Relaxed structures from a DFT study of the reaction Si-O + HBr → Si-Br + H-O of one molecule with one Si-O bond in organosilicate glass (SiCOH) with CH2 as a quarter of its bridges (modelled as Si32C16O48H32)

They can include metastable forms, forms that only their symmetry keeps from distorting, and reference structures, such as a clean host or a free molecule. Many lattices were held, and may come from another functional. Learned potentials proposed many of the starting structures, and made any amorphous part.

A cell of the film after the reaction (1 Br, 16 C, 33 H, 48 O and 32 Si atoms), relaxed in r2SCAN+rVV10:
130
Lattice="11.7516 0.0653 0.281 0.067 12.158 -0.0849 0.2799 -0.0834 11.991" pbc="T T T"
O 7.134 5.892 0.193
H 4.756 7.943 0.17
C 4.527 11.761 0.193
H 5.047 0.525 0.402
Si 2.705 6.624 0.471
O 1.872 0.612 0.567
C 4.487 7.028 0.714
C 4.965 3.984 0.85
Si 8.066 7.109 0.759
O 7.28 10.364 0.889
Si 1.499 2.116 1.018
O 1.671 7.719 1.117
O 0.17 10.816 1.175
O 2.458 5.23 1.321
H 5.79 3.471 1.353
O 9.364 6.563 1.566
Si 10.307 11.025 1.58
O 0.077 2.119 1.745
H 9.267 1.134 1.83
H 4.658 7.219 1.778
O 7.116 7.923 1.813
Si 3.446 4.087 1.908
Si 4.269 11.051 1.896
O 2.637 2.687 2.025
Si 6.717 9.459 2.114
O 2.722 10.634 2.089
O 5.127 9.679 2.165
C 9.738 0.438 2.538
O 9.783 9.735 2.454
Si 1.156 10.73 2.489
Si 1.14 7.773 2.659
O 4.804 12.094 3.013
Si 10.009 6.475 3.069
O 11.59 6.883 3.058
O 0.777 9.275 3.14
H 8.976 0.181 3.285
Si 11.201 1.329 3.298
Br 6.469 5.189 3.409
O 3.737 4.476 3.524
O 7.42 9.833 3.533
O 9.847 4.922 3.55
O 2.399 7.303 3.587
C 0.695 0.004 3.663
Si 8.978 9.379 3.822
H 1.622 0.527 3.94
H 2.964 4.654 4.105
O 4.611 2.241 4.186
C 9.117 7.593 4.244
H 8.105 7.19 4.377
Si 4.867 0.664 4.536
H 0.358 11.788 4.53
H 0.331 2.648 4.64
Si 5.193 3.692 4.646
C 11.011 2.521 4.725
H 5.162 7.091 4.821
H 7.301 0.738 5.023
Si 10.19 4.164 4.952
O 9.512 10.312 5.043
Si 2.727 7.137 5.17
H 9.64 7.481 5.203
O 6.577 3.15 5.346
O 3.638 0.086 5.465
C 6.413 0.333 5.521
O 2.006 5.697 5.526
H 6.598 11.397 5.456
H 10.697 1.918 5.587
O 11.162 5.259 5.696
C 4.496 7.144 5.691
O 4.434 4.377 5.923
O 8.949 3.971 5.977
O 1.992 8.302 6.031
H 4.679 8.107 6.185
Si 0.677 5.317 6.398
O 11.198 8.906 6.548
Si 10.122 10.117 6.529
Si 7.443 3.782 6.568
H 7.333 6.225 6.559
Si 4.943 5.688 6.775
O 10.921 11.496 6.873
Si 3.325 0.453 7.014
O 2.154 1.569 6.995
O 0.928 3.858 7.02
C 6.77 5.456 7.105
Si 0.758 8.329 7.079
Si 6.32 0.921 7.314
H 7.937 9.33 7.34
O 4.705 1.03 7.657
Si 0.985 2.423 7.695
C 0.441 6.616 7.689
O 2.831 11.322 7.738
C 8.827 9.776 7.803
O 11.287 1.752 7.873
C 7.253 2.459 7.86
H 6.974 5.609 8.174
O 4.098 5.76 8.183
O 6.988 11.891 8.206
Si 10.933 0.235 8.31
H 8.218 2.136 8.269
O 1.144 9.343 8.287
H 11.195 6.597 8.42
H 1.173 6.404 8.479
H 9.245 9.009 8.47
H 6.691 2.86 8.718
Si 1.729 10.774 8.812
Si 8.305 11.218 8.842
O 0.451 11.793 8.89
O 9.485 0.133 9.028
O 1.288 2.594 9.258
Si 3.973 5.315 9.74
O 3.6 3.731 9.814
H 2.591 7.299 10.196
O 3.293 1.183 10.341
Si 2.533 2.616 10.265
O 7.966 10.727 10.35
H 3.284 9.839 10.386
O 5.432 5.472 10.46
H 1.688 5.817 10.514
H 8.243 7.896 10.492
C 2.486 10.59 10.478
C 2.668 6.296 10.643
H 9.892 7.997 11.106
H 1.737 10.169 11.164
Si 3.22 12.08 11.319
C 8.841 8.179 11.37
H 5.431 11.012 11.577
O 1.851 2.973 11.691
Si 8.604 10.01 11.656
H 4.95 3.251 12
Si 5.8 5.538 12.075
O 9.994 10.757 12.062

A cell of the film with the gas or its products, at a minimum along the reaction's path (1 Br, 16 C, 33 H, 48 O and 32 Si atoms), relaxed in r2SCAN+rVV10:
130
Lattice="12.08 0.0068 0.0927 0.0092 11.5785 -0.2185 0.0942 -0.2168 11.8765" pbc="T T T"
O 11.36 1.349 0.102
O 8.774 7.142 0.055
O 8.483 0.611 0.199
O 2.333 2.053 0.402
H 10.307 3.994 0.383
H 1.215 9.565 0.433
C 6.626 5.405 0.493
Si 8.478 5.638 0.684
H 3.845 6.67 0.769
O 11.176 7.982 0.751
Si 3.202 0.837 1.042
Si 1.468 3.283 1.02
O 4.671 1.352 1.418
H 2.445 8.978 1.548
C 1.411 9.334 1.477
Si 11.353 1.46 1.723
O 7.096 2.211 1.728
Si 8.223 1.022 1.759
C 3.994 6.455 1.839
Si 0.235 7.963 1.845
O 0.276 2.703 1.944
O 2.386 4.219 1.923
O 1.065 6.545 1.866
H 6.84 10.649 1.929
Si 5.53 5.386 2.006
O 11.931 0.069 2.329
O 5.142 3.83 2.345
H 4.221 7.417 2.319
O 2.489 0.297 2.396
Si 5.611 2.283 2.393
Si 2.392 5.753 2.426
H 9.646 6.752 2.443
Si 1.231 10.882 2.439
C 9.736 1.793 2.491
H 9.56 2.875 2.482
C 9.093 5.805 2.453
C 7.58 11.18 2.549
H 9.837 5.037 2.703
H 8.387 10.46 2.747
O 6.351 6.001 3.291
H 9.814 1.505 3.549
H 10.665 8.911 3.512
C 11.554 8.27 3.613
Si 7.878 5.865 3.85
O 2.267 5.611 4.043
O 1.146 10.555 4.032
C 5.642 1.592 4.108
H 11.23 7.329 4.077
H 4.77 10.21 4.148
Si 6.72 0.073 4.369
H 4.621 1.376 4.448
O 8.046 4.421 4.63
O 2.082 8.167 4.609
Si 0.717 9.099 4.641
H 6.187 9.272 4.572
H 7.9 8.198 4.7
H 6.014 2.392 4.763
C 5.682 10.226 4.77
C 8.158 7.216 5.112
Si 2.186 6.666 5.241
H 9.246 7.252 5.298
O 7.924 0.361 5.483
O 0.852 6.458 6.15
Si 8.338 4.129 6.192
O 3.476 6.485 6.178
H 0.54 1.846 6.3
C 0.147 9.231 6.391
H 0.771 3.582 6.517
O 9.946 3.998 6.453
H 11.217 9.664 6.524
Si 5.063 10.213 6.5
O 7.654 2.723 6.615
Si 8.308 1.244 6.777
Si 7.453 6.908 6.815
O 4.04 8.975 6.763
H 0.822 9.913 6.927
O 4.236 0.014 7.01
O 9.92 1.438 6.954
C 0.396 2.674 7.008
O 5.858 7.131 6.955
O 7.7 5.311 7.074
Si 4.311 7.433 7.181
Si 0.224 7.56 7.189
Si 10.659 2.849 7.38
O 10.848 6.993 7.649
H 8.523 8.902 7.728
O 6.222 10.109 7.664
O 7.787 0.587 8.142
C 8.267 7.917 8.135
O 2.858 1.765 8.305
Si 3.824 0.489 8.516
Si 1.383 2.388 8.541
O 1.19 7.664 8.483
O 3.786 7.2 8.703
Si 6.763 11.22 8.742
Br 5.251 4.277 8.781
Si 9.734 7.096 8.826
O 10.292 3.188 8.948
H 7.526 8.086 8.925
H 10.572 10.396 9.032
O 2.952 10.867 8.975
H 3.877 4.022 9.101
H 9.915 0.45 9.234
O 1.729 3.844 9.203
O 9.269 5.614 9.296
C 5.35 0.701 9.547
H 5.708 1.737 9.508
Si 2.401 7.428 9.515
O 0.546 1.438 9.555
C 10.343 11.257 9.673
O 7.617 10.489 9.927
Si 10.184 4.463 9.972
O 11.658 5.182 10.051
O 10.455 7.875 10.071
Si 1.096 4.81 10.338
O 2.034 6.134 10.438
Si 2.444 10.349 10.412
O 2.575 8.734 10.46
Si 11.875 0.373 10.611
H 5.117 0.484 10.594
O 0.889 10.762 10.626
Si 8.968 10.784 10.825
H 8.889 3.174 11.595
C 9.534 4.063 11.649
Si 10.017 8.014 11.63
O 3.355 11.007 11.594
O 1 3.978 11.703
H 6.401 6.005 11.706
H 6.526 4.264 11.81
O 9.38 9.505 11.763

A cell of the film with the gas or its products, at a minimum along the reaction's path (1 Br, 16 C, 33 H, 48 O and 32 Si atoms), relaxed in r2SCAN+rVV10:
130
Lattice="12.08 0.0068 0.0927 0.0092 11.5785 -0.2185 0.0942 -0.2168 11.8765" pbc="T T T"
O 8.903 7.11 0.04
H 11.97 4.201 0.093
O 8.566 0.611 0.2
H 10.022 3.666 0.355
H 1.737 9.305 0.424
O 2.357 1.942 0.488
C 6.65 5.508 0.462
Si 8.508 5.622 0.647
O 11.292 8.048 0.665
H 3.904 6.788 0.831
Si 3.349 0.78 1.048
Si 1.582 3.182 1.126
O 4.792 1.375 1.384
C 1.623 9.207 1.5
Si 11.436 1.4 1.645
O 1.087 6.453 1.742
Si 8.291 0.981 1.764
O 7.223 2.227 1.764
Si 0.328 7.921 1.759
C 4.024 6.476 1.877
H 2.579 8.818 1.875
H 6.795 10.678 1.887
O 0.048 -0.006 1.967
O 0.301 2.675 1.965
O 2.429 4.173 2.005
Si 5.57 5.415 1.976
O 5.238 3.847 2.317
Si 1.364 10.813 2.334
O 2.68 0.18 2.399
Si 5.715 2.307 2.381
Si 2.42 5.746 2.402
C 9.136 5.721 2.422
H 9.768 6.617 2.428
C 9.853 1.617 2.527
H 4.242 7.379 2.466
C 7.567 11.151 2.514
H 9.703 2.69 2.706
H 9.809 4.889 2.669
H 8.332 10.381 2.691
O 6.402 6.033 3.258
H 10.683 8.797 3.38
H 9.986 1.167 3.522
C 11.606 8.212 3.508
Si 7.917 5.847 3.826
O 1.099 10.576 3.922
O 2.222 5.68 4.01
H 11.327 7.264 3.986
C 5.679 1.593 4.085
H 4.816 10.177 4.165
Si 6.743 0.065 4.347
H 4.644 1.368 4.377
Si 0.689 9.124 4.548
O 8.031 4.405 4.62
O 2.094 8.252 4.587
H 6.244 9.274 4.624
H 7.974 8.176 4.691
H 6.025 2.373 4.776
C 5.724 10.226 4.79
C 8.212 7.187 5.101
Si 2.217 6.745 5.201
H 9.298 7.208 5.304
O 7.97 0.367 5.43
O 0.914 6.54 6.142
O 3.56 6.552 6.052
H 0.48 1.703 6.169
Si 8.334 4.121 6.183
H 0.82 3.44 6.285
C 12.077 9.289 6.336
H 11.021 9.578 6.275
O 9.947 4.007 6.418
Si 5.083 10.259 6.516
O 7.661 2.708 6.607
Si 8.348 1.239 6.734
C 0.409 2.578 6.826
Si 7.482 6.894 6.806
O 4.063 9.02 6.778
H 0.534 10.065 6.795
O 9.95 1.449 6.905
O 4.283 0.086 6.968
O 5.893 7.157 6.958
O 7.693 5.294 7.074
Si 4.339 7.462 7.134
Si 0.238 7.67 7.116
Si 10.709 2.856 7.303
O 10.931 6.99 7.638
H 8.564 8.884 7.722
O 6.209 10.153 7.711
O 7.868 0.553 8.095
C 8.319 7.892 8.122
O 2.905 1.905 8.208
O 1.255 7.98 8.331
Si 1.375 2.414 8.384
Si 3.881 0.645 8.453
O 3.755 7.15 8.618
Si 6.796 11.286 8.737
Si 9.807 7.088 8.799
O 10.443 3.211 8.89
O 1.43 3.938 8.927
H 7.587 8.055 8.923
O 3.022 11.041 8.949
H 10.655 10.372 9.045
H 9.988 0.417 9.186
H 5.83 1.908 9.267
O 9.405 5.597 9.275
C 5.434 0.898 9.444
O 0.612 1.434 9.443
Si 2.39 7.561 9.399
C 10.413 11.25 9.659
O 7.639 10.556 9.931
Si 10.292 4.436 9.975
O 10.521 7.897 10.023
Si 1.326 4.82 10.271
O 11.736 5.088 10.346
O 1.8 6.374 10.312
O 2.692 8.84 10.344
Si 2.541 10.449 10.359
H 5.199 0.844 10.512
Si 11.952 0.414 10.554
O 0.993 10.849 10.643
Br 3.684 4.209 10.815
Si 9.019 10.792 10.804
H 8.645 3.247 11.345
O 3.506 11.014 11.549
C 9.432 3.985 11.559
Si 10.098 8.02 11.583
H 6.483 4.443 11.694
O 9.408 9.489 11.72
O 0.95 3.872 11.759
H 6.451 6.185 11.768
O 11.515 1.248 11.892

A cell of the film after the reaction (1 Br, 16 C, 33 H, 48 O and 32 Si atoms), relaxed in r2SCAN+rVV10:
130
Lattice="12.08 0.0068 0.0927 0.0092 11.5785 -0.2185 0.0942 -0.2168 11.8765" pbc="T T T"
O 8.875 7.114 0.027
H 11.971 4.212 0.093
O 8.566 0.615 0.201
H 10.031 3.677 0.357
H 1.583 9.367 0.392
O 2.351 1.937 0.497
C 6.645 5.487 0.458
Si 8.501 5.623 0.64
O 11.263 8.024 0.683
H 3.9 6.771 0.816
Si 3.344 0.776 1.056
Si 1.581 3.184 1.127
O 4.787 1.37 1.394
C 1.581 9.223 1.47
Si 11.432 1.411 1.654
H 2.572 8.836 1.736
Si 8.288 0.988 1.765
O 7.214 2.229 1.762
O 1.086 6.458 1.752
Si 0.313 7.918 1.767
C 4.024 6.475 1.867
H 6.8 10.677 1.888
O 0.036 0.006 1.994
O 0.298 2.685 1.969
O 2.427 4.178 2.001
Si 5.566 5.41 1.974
O 5.228 3.845 2.323
Si 1.354 10.815 2.343
O 2.674 0.173 2.405
Si 5.709 2.306 2.386
Si 2.422 5.749 2.403
C 9.133 5.733 2.413
H 9.758 6.634 2.415
H 4.243 7.388 2.44
C 9.844 1.635 2.527
C 7.57 11.155 2.516
H 9.691 2.709 2.692
H 9.812 4.907 2.661
H 8.338 10.389 2.694
O 6.399 6.028 3.254
H 10.684 8.799 3.4
H 9.974 1.197 3.527
C 11.605 8.21 3.522
Si 7.917 5.852 3.82
O 1.105 10.57 3.931
O 2.236 5.676 4.012
H 11.325 7.262 4.001
C 5.68 1.593 4.09
H 4.809 10.182 4.167
Si 6.743 0.064 4.349
H 4.646 1.369 4.387
O 8.044 4.41 4.612
O 2.102 8.245 4.585
Si 0.697 9.118 4.556
H 6.237 9.272 4.616
H 7.966 8.181 4.688
H 6.03 2.373 4.779
C 5.721 10.225 4.788
C 8.209 7.193 5.095
Si 2.224 6.74 5.204
H 9.295 7.216 5.292
O 7.969 0.362 5.434
O 0.916 6.535 6.139
O 3.561 6.549 6.064
H 0.483 1.689 6.176
Si 8.344 4.122 6.176
H 0.829 3.426 6.282
C 12.092 9.285 6.347
H 11.037 9.581 6.29
O 9.957 4.005 6.413
Si 5.088 10.256 6.517
O 7.669 2.71 6.597
Si 8.351 1.24 6.733
C 0.415 2.568 6.828
Si 7.488 6.895 6.803
O 4.07 9.017 6.785
H 0.556 10.056 6.806
O 9.954 1.447 6.903
O 4.286 0.083 6.971
O 5.898 7.151 6.962
O 7.705 5.296 7.067
Si 4.345 7.459 7.143
Si 0.245 7.661 7.121
Si 10.714 2.853 7.301
O 10.937 6.988 7.642
H 8.573 8.886 7.718
O 6.219 10.154 7.707
O 7.871 0.562 8.098
C 8.325 7.895 8.118
O 2.909 1.9 8.211
O 1.264 7.96 8.337
Si 1.381 2.413 8.386
Si 3.886 0.641 8.456
O 3.767 7.148 8.629
Si 6.802 11.287 8.736
Si 9.81 7.089 8.799
O 10.445 3.211 8.886
O 1.439 3.941 8.92
H 7.591 8.06 8.917
H 10.658 10.379 9.046
O 3.03 11.037 8.955
H 9.991 0.425 9.194
H 5.831 1.906 9.282
O 9.408 5.597 9.274
C 5.438 0.893 9.449
Si 2.399 7.554 9.408
O 0.617 1.444 9.455
C 10.418 11.256 9.663
O 7.647 10.556 9.929
Si 10.297 4.437 9.971
O 10.519 7.896 10.029
Si 1.333 4.815 10.269
O 11.743 5.088 10.337
O 1.815 6.366 10.325
O 2.694 8.837 10.35
Si 2.546 10.445 10.364
H 5.2 0.828 10.516
Si 11.956 0.418 10.56
O 0.997 10.849 10.641
Br 3.688 4.183 10.813
Si 9.022 10.796 10.806
H 8.657 3.244 11.344
C 9.439 3.989 11.556
Si 10.083 8.016 11.586
O 3.505 11.01 11.556
H 6.487 4.404 11.709
H 6.437 6.147 11.744
O 9.408 9.492 11.723
O 0.949 3.871 11.756
O 11.52 1.247 11.9

A cell of the film after the gas was taken out (16 C, 32 H, 48 O and 32 Si atoms), relaxed in r2SCAN+rVV10:
128
Lattice="12.08 0.0068 0.0927 0.0092 11.5785 -0.2185 0.0942 -0.2168 11.8765" pbc="T T T"
O 9.261 9.715 -0.105
O 11.381 1.357 0.084
O 8.772 7.129 0.064
O 8.504 0.618 0.223
O 2.362 2.035 0.414
H 10.264 3.955 0.377
H 1.231 9.546 0.42
C 6.607 5.41 0.494
Si 8.463 5.625 0.688
H 3.838 6.674 0.779
O 11.168 7.988 0.75
Si 3.233 0.819 1.048
Si 1.49 3.267 1.015
O 4.703 1.339 1.423
H 2.456 8.945 1.536
C 1.425 9.312 1.465
Si 11.376 1.449 1.707
Si 8.241 1.017 1.785
O 7.121 2.215 1.763
C 3.984 6.451 1.847
Si 0.233 7.954 1.836
O 0.295 2.691 1.938
O 2.395 4.21 1.924
O 1.052 6.528 1.857
H 6.837 10.656 1.929
Si 5.517 5.38 2.013
O 11.962 0.053 2.289
H 4.211 7.409 2.335
O 2.522 0.268 2.399
Si 5.626 2.276 2.409
O 5.147 3.82 2.352
Si 2.38 5.744 2.423
Si 1.252 10.864 2.424
C 9.767 1.771 2.505
H 9.593 2.854 2.512
C 9.076 5.779 2.46
H 9.636 6.723 2.455
C 7.578 11.171 2.562
H 9.816 5.006 2.705
H 8.376 10.44 2.755
O 6.338 5.999 3.296
H 10.66 8.901 3.5
H 9.868 1.472 3.558
C 11.551 8.264 3.604
Si 7.862 5.846 3.859
O 2.247 5.607 4.04
O 1.14 10.548 4.018
C 5.639 1.579 4.121
H 11.229 7.321 4.068
H 4.782 10.184 4.18
Si 6.72 0.061 4.384
H 4.614 1.358 4.45
O 8.01 4.403 4.645
O 2.077 8.169 4.604
Si 0.708 9.096 4.633
H 6.201 9.261 4.622
H 7.899 8.177 4.71
H 6.004 2.375 4.785
C 5.69 10.214 4.807
C 8.15 7.193 5.122
Si 2.179 6.667 5.234
H 9.237 7.224 5.31
O 7.936 0.361 5.481
Si 8.311 4.12 6.209
O 0.852 6.461 6.151
O 3.483 6.494 6.153
H 0.519 1.835 6.272
C 0.136 9.231 6.382
H 0.774 3.573 6.472
O 9.922 4.007 6.456
H 11.203 9.656 6.513
Si 5.048 10.219 6.534
O 7.639 2.708 6.64
Si 8.322 1.238 6.778
Si 7.441 6.893 6.825
O 4.03 8.977 6.806
H 0.804 9.921 6.916
O 4.227 0.032 7.004
O 9.928 1.452 6.953
C 0.391 2.672 6.971
O 5.848 7.119 6.975
O 7.665 5.295 7.092
Si 4.301 7.424 7.185
Si 0.225 7.563 7.189
Si 10.665 2.867 7.371
O 10.854 6.99 7.661
H 8.521 8.897 7.705
O 6.185 10.131 7.721
O 7.825 0.556 8.138
C 8.264 7.919 8.129
O 2.86 1.819 8.286
Si 3.829 0.551 8.501
Si 1.369 2.414 8.515
O 1.202 7.676 8.474
O 3.783 7.122 8.698
Si 9.73 7.099 8.828
Si 6.761 11.258 8.76
O 10.328 3.214 8.945
H 7.528 8.102 8.92
H 10.568 10.377 9.048
O 2.996 10.921 8.986
H 9.924 0.433 9.236
O 1.63 3.885 9.156
H 5.753 1.851 9.32
O 9.259 5.619 9.298
C 5.377 0.832 9.488
O 0.552 1.427 9.518
Si 2.405 7.416 9.511
C 10.348 11.245 9.684
Si 10.175 4.473 9.985
O 7.594 10.531 9.96
O 11.624 5.22 10.139
O 10.438 7.887 10.074
Si 1.076 4.82 10.342
O 2.618 8.744 10.418
Si 2.478 10.361 10.402
O 2.01 6.149 10.454
Si 11.894 0.371 10.595
H 5.157 0.747 10.558
O 0.92 10.769 10.616
Si 8.966 10.791 10.841
H 8.84 3.164 11.579
C 9.496 4.043 11.644
Si 10.004 8.011 11.634
O 3.392 10.994 11.595
O 1.034 3.951 11.688
H 6.388 6.024 11.723
H 6.502 4.274 11.803

A cell of the film with the gas or its products, at a minimum along the reaction's path (1 Br, 16 C, 33 H, 48 O and 32 Si atoms), relaxed in r2SCAN+rVV10:
130
Lattice="11.8382 0.1619 0.2626 0.1612 11.999 0.07 0.2624 0.0721 12.0268" pbc="T T T"
C 9.343 9.181 0.277
O 8.21 4.027 0.455
H 9.692 10.109 0.75
H 1.462 1.076 0.855
O 4.872 1.445 0.865
O 8.403 6.591 0.913
O 2.319 9.952 1.027
H 7.434 11.471 1.081
H 4.164 3.867 1.349
Si 5.831 9.67 1.519
Si 8.12 5.154 1.624
Si 8.474 8.098 1.551
H 7.341 2.434 1.732
O 6.941 8.541 1.878
C 6.683 11.284 1.858
H 1.168 4.893 2.065
Si 5.654 0.868 2.182
O 6.655 5.089 2.305
C 4.132 4.068 2.426
H 10.349 4.817 2.473
H 3.99 5.159 2.527
H 2.35 7.443 2.486
O 4.534 9.508 2.475
Si 2.924 9.731 2.509
C 6.754 2.26 2.641
H 0.304 3.486 2.707
H 7.258 11.052 2.772
O 2.376 1.735 2.899
C 1.072 4.233 2.937
C 9.375 4.951 2.962
H 10.392 8.455 3.05
Si 5.869 3.852 3.093
H 1.019 8.401 3.119
Si 2.668 3.321 3.25
C 9.378 8.056 3.193
C 2.106 8.253 3.19
O 2.577 11.08 3.336
O 4.633 0.559 3.435
H 7.46 2 3.433
H 9.197 4.042 3.552
Si 3.033 0.491 3.748
H 8.867 8.763 3.862
Si 9.622 6.427 4.087
Si 0.614 5.2 4.435
O 11.2 6.38 4.523
O 3.031 3.376 4.848
C 6.062 4.131 4.935
O 1.889 6.089 4.881
Si 2.43 7.61 4.872
H 7.039 4.638 5.003
H 6.867 0.798 5.093
O 4.014 7.527 5.23
H 5.32 4.88 5.253
C 2.637 0.691 5.522
O 8.718 6.325 5.458
H 1.553 0.54 5.618
H 8.229 1.819 5.575
O 0.279 4.154 5.643
H 9.037 10.757 5.847
C 7.273 1.398 5.919
O 1.687 8.528 5.981
Si 3.115 2.353 6.116
O 6.469 7.468 6.114
H 3.278 11.897 6.169
Si 6.137 2.829 6.268
Si 4.958 7.894 6.479
O 4.634 2.33 6.674
Si 7.902 6.986 6.694
O 4.852 9.473 6.774
C 9.169 11.042 6.904
H 10.066 11.681 6.922
Si 0.903 4.06 7.128
O 2.099 2.977 7.227
Si 7.597 0.182 7.277
O 8.685 8.264 7.28
Si 0.922 8.966 7.326
O 11.17 9.086 7.32
O 6.775 3.501 7.611
O 1.478 5.505 7.59
O 6.371 11.376 7.564
O 1.362 10.489 7.698
O 4.464 7.141 7.82
Si 9.654 9.47 7.759
O 7.65 5.948 7.915
Si 5.133 10.482 8.009
O 3.807 11.345 8.265
O 11.544 3.83 8.411
O 1.292 7.93 8.532
Si 6.893 4.707 8.649
O 7.941 0.911 8.696
Si 2.291 11.205 8.845
Si 1.494 6.37 8.963
O 1.759 0.752 9.133
O 5.402 5.116 9.16
Si 4.491 6.445 9.276
O 9.656 9.556 9.392
O 5.462 9.708 9.375
H 3.952 2.634 9.645
O 2.948 6.157 9.686
O 7.729 4.232 9.942
Br 10.904 12.158 9.939
Si 11.588 4.099 10.019
H 11.063 6.472 10.116
Si 7.555 0.685 10.245
H 10.794 1.551 10.193
C 11.974 5.893 10.332
H 2.82 9.275 10.261
C 2.158 10.145 10.335
O 5.968 0.843 10.427
O 0.878 2.982 10.394
O 5.145 7.378 10.427
H 1.134 9.761 10.407
Si 1.868 1.693 10.485
O 7.526 8.587 10.501
C 3.588 2.351 10.642
O 10.182 3.57 10.606
Si 5.923 8.782 10.601
Si 8.723 9.673 10.724
O 8.089 11.181 10.823
Si 8.629 3.452 11.022
O 8.258 1.871 11.12
H 0.377 5.895 11.126
H 3.565 3.263 11.25
Si 4.692 1.092 11.387
O 4.108 11.659 11.61
Si 2.592 11.09 11.833
H 0.346 0.445 12.011
C 1.422 0.633 11.958
H 10.519 8.695 12.042
O 5.591 9.443 12.026

A cell of the film after the reaction (1 Br, 16 C, 33 H, 48 O and 32 Si atoms), relaxed in r2SCAN+rVV10:
130
Lattice="11.8382 0.1619 0.2626 0.1612 11.999 0.07 0.2624 0.0721 12.0268" pbc="T T T"
H 0.188 0.31 0.091
O 7.856 4.1 0.272
H 9.774 9.971 0.448
O 8.254 6.577 0.819
H 1.561 1.047 0.951
O 4.73 1.404 0.962
O 2.44 9.95 1.082
H 7.426 11.502 1.078
Si 8.56 8.066 1.428
H 4.18 3.854 1.481
Si 8.008 5.141 1.533
Si 5.944 9.642 1.559
H 7.333 2.446 1.747
C 6.688 11.302 1.863
O 7.137 8.621 1.989
Si 5.639 0.861 2.217
H 1.209 4.826 2.173
H 10.351 4.803 2.166
O 6.654 5.075 2.411
H 10.753 7.958 2.449
H 2.416 7.399 2.47
O 4.64 9.421 2.5
C 4.151 4.034 2.562
Si 3.036 9.685 2.557
C 6.761 2.247 2.662
C 9.404 4.893 2.719
H 3.996 5.121 2.685
H 0.335 3.413 2.787
H 7.296 11.105 2.764
C 9.734 7.922 2.863
O 2.41 1.674 3.05
C 1.096 4.162 3.039
H 1.084 8.393 3.059
Si 5.898 3.82 3.2
C 2.162 8.207 3.171
H 9.289 3.968 3.3
H 7.482 1.932 3.424
Si 2.694 3.266 3.378
O 2.711 11.006 3.445
O 4.708 0.55 3.539
H 9.639 8.797 3.521
Si 3.115 0.438 3.868
Si 9.65 6.363 3.861
Si 0.586 5.116 4.525
O 11.084 6.171 4.615
O 1.797 6.11 4.939
Si 2.42 7.599 4.87
O 3.075 3.353 4.975
O 8.485 6.48 5.01
C 6.157 4.09 5.051
H 7.155 4.557 5.062
H 6.837 0.806 5.205
O 4 7.522 5.258
H 5.461 4.886 5.364
C 2.759 0.652 5.649
H 8.253 1.74 5.695
O 0.314 4.049 5.734
H 8.824 10.63 5.741
H 1.681 0.481 5.777
O 1.744 8.614 5.932
C 7.285 1.354 6.047
O 6.466 7.93 5.961
Si 3.186 2.336 6.244
Si 7.824 7.134 6.332
H 3.421 11.868 6.287
Si 6.216 2.816 6.416
Si 4.932 8.058 6.456
H 9.947 11.586 6.687
O 4.697 2.387 6.845
C 9.076 10.916 6.773
O 4.618 9.594 6.852
O 8.854 8.117 7.062
Si 0.931 3.997 7.223
O 11.234 9.123 7.178
O 2.138 2.923 7.348
Si 0.959 9.003 7.276
O 7.397 5.988 7.376
Si 7.75 12.054 7.406
O 1.481 5.476 7.59
Si 9.696 9.387 7.6
O 1.358 10.514 7.727
O 6.303 11.372 7.679
O 6.933 3.46 7.788
O 4.635 7.211 7.798
Si 5.026 10.526 8.125
Si 6.947 4.934 8.484
O 1.324 7.941 8.458
O 3.749 11.452 8.463
O 11.6 3.799 8.551
O 8.116 0.663 8.754
Si 1.531 6.394 8.924
Si 2.197 11.221 8.938
O 5.456 5.154 9.08
Si 4.54 6.48 9.232
O 9.684 9.429 9.225
O 1.492 0.71 9.255
H 7.606 2.655 9.265
O 5.366 9.67 9.437
H 3.984 2.277 9.488
O 3.001 6.174 9.588
O 8.026 4.998 9.695
Si 11.664 4.151 10.146
O 7.917 2.551 10.197
H 11.156 6.502 10.193
O 7.514 8.385 10.288
H 2.693 9.231 10.284
Si 7.78 0.533 10.352
C 12.091 5.95 10.372
C 2.092 10.138 10.411
C 3.659 2.189 10.535
O 5.116 7.341 10.469
Si 8.717 9.469 10.53
H 1.049 9.825 10.55
Si 1.855 1.669 10.562
O 0.906 3.003 10.569
Si 5.954 8.716 10.593
O 7.966 10.893 10.626
O 6.234 0.821 10.755
Si 8.599 3.945 10.786
O 10.196 3.906 10.773
H 3.747 3.197 10.964
H 0.552 5.989 11.146
Si 4.776 1.014 11.436
O 4.213 11.558 11.57
Br 9.505 0.868 11.838
H 10.515 8.482 11.826
Si 2.68 11.065 11.874
C 1.522 0.609 12.053
C 9.638 9.098 12.081
O 5.781 9.333 12.062
